Relaxed structures: P3221 SiO2(01-11) on P63mc BeO(11-20)

2 cells of SiO2(01-11) on 3 of BeO(11-20), with [2-1-10] along [1-100]; the film is strained by −4.3% and −4.5% in the plane and +1.5% along its normal. The learned potential PET-MAD placed the film on the substrate, for up to three pairs of terminations. DFT then relaxed up to 6 Å on each side of the interface, with the rest of the substrate held and the rest of the film rigid, and the same atoms of each slab alone.

The interface (72 Be, 144 O and 36 Si atoms), relaxed in r2SCAN+rVV10:
252
Lattice="0 4.657 0 -13.0987 0 0 0 0 50.4" pbc="T T F"
O -10.342 0.756 7.669
O -5.976 0.756 7.669
O -1.61 0.756 7.669
O -12.526 3.904 7.67
O -8.159 3.904 7.67
O -3.793 3.904 7.67
Be -8.84 0.61 7.85
Be -4.474 0.61 7.85
Be -0.107 0.61 7.85
Be -11.024 4.052 7.85
Be -6.658 4.052 7.85
Be -2.291 4.052 7.85
Be -10.913 1.57 8.933
Be -6.546 1.57 8.933
Be -2.18 1.57 8.933
Be -13.096 3.09 8.933
Be -8.73 3.09 8.933
Be -4.364 3.09 8.933
O -12.561 1.551 8.965
O -8.194 1.551 8.965
O -3.828 1.551 8.965
O -10.378 3.108 8.964
O -6.012 3.108 8.964
O -1.646 3.108 8.964
O -10.383 0.781 10.322
Be -8.737 0.772 10.338
O -6.017 0.781 10.322
Be -4.371 0.772 10.338
O -1.651 0.781 10.322
Be -0.004 0.772 10.338
O -12.566 3.877 10.323
Be -10.92 3.886 10.339
O -8.2 3.877 10.323
Be -6.554 3.886 10.339
O -3.833 3.877 10.323
Be -2.188 3.886 10.339
O -12.566 1.552 11.66
Be -10.916 1.552 11.66
O -8.2 1.552 11.66
Be -6.549 1.552 11.66
O -3.833 1.552 11.66
Be -2.183 1.552 11.66
O -10.383 3.105 11.66
Be -8.733 3.105 11.66
O -6.016 3.105 11.66
Be -4.366 3.105 11.66
O -1.65 3.105 11.66
Be 0 3.105 11.66
O -10.383 0.776 13.004
Be -8.733 0.776 13.004
O -6.016 0.776 13.004
Be -4.366 0.776 13.004
O -1.65 0.776 13.004
Be 0 0.776 13.004
O -12.566 3.881 13.004
Be -10.916 3.881 13.004
O -8.2 3.881 13.004
Be -6.549 3.881 13.004
O -3.833 3.881 13.004
Be -2.183 3.881 13.004
O -12.566 1.552 14.349
Be -10.916 1.552 14.349
O -8.2 1.552 14.349
Be -6.549 1.552 14.349
O -3.833 1.552 14.349
Be -2.183 1.552 14.349
O -10.383 3.105 14.349
Be -8.733 3.105 14.349
O -6.016 3.105 14.349
Be -4.366 3.105 14.349
O -1.65 3.105 14.349
Be 0 3.105 14.349
O -10.383 0.776 15.693
Be -8.733 0.776 15.693
O -6.016 0.776 15.693
Be -4.366 0.776 15.693
O -1.65 0.776 15.693
Be 0 0.776 15.693
O -12.566 3.881 15.693
Be -10.916 3.881 15.693
O -8.2 3.881 15.693
Be -6.549 3.881 15.693
O -3.833 3.881 15.693
Be -2.183 3.881 15.693
O -12.566 1.552 17.037
Be -10.916 1.552 17.037
O -8.2 1.552 17.037
Be -6.549 1.552 17.037
O -3.833 1.552 17.037
Be -2.183 1.552 17.037
O -10.383 3.105 17.037
Be -8.733 3.105 17.037
O -6.016 3.105 17.037
Be -4.366 3.105 17.037
O -1.65 3.105 17.037
Be 0 3.105 17.037
Be -13.096 0.793 18.384
O -10.382 0.786 18.396
Be -8.735 0.77 18.38
O -6.007 0.764 18.382
Be -4.364 0.757 18.365
O -1.651 0.782 18.373
O -12.562 3.896 18.389
Be -10.925 3.895 18.372
O -8.205 3.873 18.37
Be -6.551 3.871 18.366
O -3.831 3.867 18.398
Be -2.173 3.882 18.391
O -8.196 1.526 19.706
Be -6.554 1.54 19.732
O -12.554 1.587 19.695
Be -2.14 1.562 19.723
Be -8.731 3.077 19.691
O -6.016 3.082 19.67
Be -4.378 3.063 19.742
O -1.649 3.119 19.721
O -3.818 1.521 19.762
Be -10.925 1.581 19.759
O -10.387 3.13 19.768
Be -0.005 3.132 19.754
Be -4.412 0.615 20.907
Be -10.988 4.041 20.948
O -1.614 0.783 21.036
O -8.221 3.831 21.031
Be -6.573 3.834 21.033
Be -8.724 0.719 21.108
O -5.955 0.717 21.091
O -10.361 0.801 21.118
Be -13.062 0.867 21.107
O -3.847 3.828 21.119
Be -2.168 3.891 21.145
O -12.534 3.966 21.117
Be -8.627 2.858 22.194
O -6.066 3.023 22.22
O -8.082 1.458 22.31
Be -2.04 1.619 22.321
O -12.525 1.724 22.288
Be -6.57 1.587 22.428
O -1.622 3.085 22.351
Be -0.069 3.097 22.434
Be -4.639 3.415 22.52
Be -11.015 1.491 22.611
O -3.183 0.885 23.038
O -9.985 2.896 22.962
O -10.899 0.632 23.841
O -4.406 3.253 23.973
O -6.305 1.297 24.322
O -12.932 3.626 24.354
Si -9.415 2.978 24.54
O -8.09 3.957 24.47
Si -2.774 0.649 24.594
O -1.39 1.534 24.735
Si -5.054 2.235 24.988
Si -11.649 4.508 24.959
Si -7.585 0.66 25.204
O -8.827 1.65 25.189
O -2.322 3.912 25.224
Si -1.034 2.989 25.31
O -3.972 1.167 25.536
O -10.601 3.398 25.527
O -12.098 0.696 26.254
O -5.615 2.991 26.29
O -7.185 0.548 26.773
O -0.601 2.968 26.865
Si -11.667 0.591 27.814
O -2.263 1.223 27.843
Si -5.133 2.924 27.836
O -8.816 3.542 27.84
O -10.307 1.412 28.128
O -3.769 3.75 28.117
Si -0.99 2.144 28.202
Si -7.55 4.478 28.182
O -4.886 1.411 28.296
O -11.426 3.736 28.28
Si -3.526 0.607 28.621
Si -10.075 2.93 28.622
O -12.889 1.177 28.665
O -6.347 3.529 28.681
O -7.801 0.767 29.474
O -1.252 3.096 29.474
O -3.265 0.763 30.207
O -9.815 3.092 30.207
Si -7.545 0.648 31.066
Si -0.995 2.977 31.066
O -11.294 1.238 31.204
O -4.745 3.566 31.204
O -6.215 1.465 31.475
Si -10.051 2.2 31.527
O -12.764 3.794 31.475
Si -3.502 4.529 31.527
O -0.783 1.468 31.572
O -7.332 3.796 31.572
O -8.801 1.246 31.853
O -2.251 3.574 31.853
Si -12.557 0.645 31.985
Si -6.007 2.974 31.985
O -3.746 0.767 32.844
O -10.295 3.096 32.844
O -12.308 0.763 33.578
O -5.759 3.092 33.578
Si -3.489 0.648 34.436
Si -10.038 2.977 34.436
O -7.239 1.238 34.574
O -0.69 3.566 34.574
O -2.159 1.465 34.845
O -8.709 3.794 34.845
O -9.826 1.468 34.942
Si -5.995 2.2 34.898
O -3.277 3.796 34.942
Si -12.545 4.529 34.898
O -4.745 1.246 35.224
O -11.294 3.574 35.224
Si -8.501 0.645 35.355
Si -1.952 2.974 35.355
O -12.789 0.767 36.215
O -6.24 3.096 36.215
O -8.253 0.763 36.948
O -1.704 3.092 36.948
Si -12.529 0.62 37.8
O -3.173 1.175 37.778
Si -5.98 2.948 37.8
O -9.722 3.503 37.778
O -11.204 1.433 38.205
Si -1.973 2.145 38.221
O -4.655 3.762 38.205
Si -8.522 4.474 38.221
O -5.756 1.433 38.291
O -12.305 3.762 38.291
O -0.695 1.219 38.624
O -7.244 3.547 38.624
Si -4.396 0.623 38.665
Si -10.945 2.951 38.665
O -8.884 0.651 39.549
O -2.335 2.98 39.549
O -3.985 0.811 40.199
O -10.535 3.14 40.199
Si -8.56 0.745 41.123
O -11.997 1.33 41.128
O -7.145 1.571 41.133
Si -2.011 3.073 41.123
O -5.447 3.659 41.128
O -0.595 3.9 41.133
Si -0.268 0.725 41.46
Si -6.817 3.053 41.46
Si -4.362 0.177 41.681
Si -10.911 2.506 41.681
O -1.533 1.634 41.76
O -8.082 3.963 41.76
O -9.634 1.496 42.003
O -3.085 3.824 42.003
O -4.906 1.159 42.728
O -11.455 3.488 42.728

The strained slab of P3221 SiO2(01-11) alone (72 O and 36 Si atoms), relaxed in r2SCAN+rVV10:
108
Lattice="0 4.657 0 -13.0987 0 0 0 0 33.6" pbc="T T F"
O -10.501 4.138 7.491
O -4.123 3.753 7.647
O -6.241 1.742 8.045
O -1.703 1.255 8.135
O -8.785 1.837 8.145
O -12.919 3.191 8.115
Si -3.01 0.187 8.415
Si -9.329 3.33 8.358
O -7.936 4.17 8.408
Si -4.905 2.566 8.53
Si -11.6 3.919 8.731
Si -7.529 1.041 8.788
Si -1.092 2.574 8.933
O -3.983 1.311 9.007
O -2.241 3.688 9.198
O -10.453 3.069 9.553
O -11.976 0.459 9.782
O -5.325 3.309 9.887
O -7.375 0.948 10.433
O -0.487 2.577 10.44
Si -11.629 0.526 11.401
Si -5.084 2.996 11.449
O -2.287 1.221 11.494
O -8.799 3.591 11.468
Si -7.576 4.607 11.733
O -10.295 1.388 11.753
O -4.885 1.451 11.86
Si -0.955 2.044 11.883
O -3.732 3.752 11.887
O -11.417 3.699 11.968
Si -10.041 2.913 12.247
O -6.358 3.627 12.152
Si -3.548 0.637 12.283
O -12.864 1.052 12.298
O -7.764 0.753 13.111
O -1.215 3.082 13.111
O -3.228 0.749 13.845
O -9.777 3.078 13.845
Si -7.507 0.634 14.703
Si -0.958 2.963 14.703
O -11.257 1.224 14.841
O -4.708 3.552 14.841
O -6.178 1.451 15.112
O -12.727 3.78 15.112
O -0.746 1.454 15.209
Si -10.014 2.186 15.164
O -7.295 3.782 15.209
Si -3.464 4.514 15.164
O -8.763 1.232 15.491
O -2.214 3.56 15.491
Si -12.519 0.631 15.622
Si -5.97 2.96 15.622
O -3.709 0.753 16.482
O -10.258 3.082 16.482
O -12.271 0.749 17.215
O -5.722 3.078 17.215
Si -3.452 0.634 18.073
Si -10.001 2.963 18.073
O -7.202 1.224 18.211
O -0.652 3.552 18.211
O -2.122 1.451 18.482
Si -5.958 2.186 18.535
O -8.671 3.78 18.482
Si -12.508 4.514 18.535
O -9.789 1.454 18.579
O -3.24 3.782 18.579
O -4.708 1.232 18.861
O -11.257 3.56 18.861
Si -8.464 0.631 18.992
Si -1.915 2.96 18.992
O -12.752 0.753 19.852
O -6.202 3.082 19.852
O -8.216 0.749 20.585
O -1.666 3.078 20.585
Si -12.492 0.606 21.437
O -3.135 1.161 21.415
Si -5.942 2.934 21.437
O -9.685 3.489 21.415
O -11.167 1.419 21.842
O -4.618 3.748 21.842
O -5.718 1.419 21.928
Si -1.936 2.131 21.858
O -12.268 3.748 21.928
Si -8.485 4.46 21.858
Si -4.359 0.609 22.302
O -0.658 1.205 22.261
Si -10.908 2.938 22.302
O -7.207 3.533 22.261
O -8.847 0.637 23.186
O -2.297 2.966 23.186
O -3.948 0.797 23.836
O -10.497 3.126 23.836
Si -8.523 0.731 24.76
O -11.959 1.316 24.765
O -7.108 1.557 24.77
Si -1.974 3.059 24.76
O -5.41 3.644 24.765
O -0.558 3.886 24.77
Si -0.231 0.711 25.097
Si -6.78 3.039 25.097
Si -4.325 0.163 25.318
Si -10.874 2.492 25.318
O -1.496 1.62 25.398
O -8.045 3.949 25.398
O -9.597 1.482 25.64
O -3.048 3.81 25.64
O -4.869 1.145 26.365
O -11.418 3.474 26.365
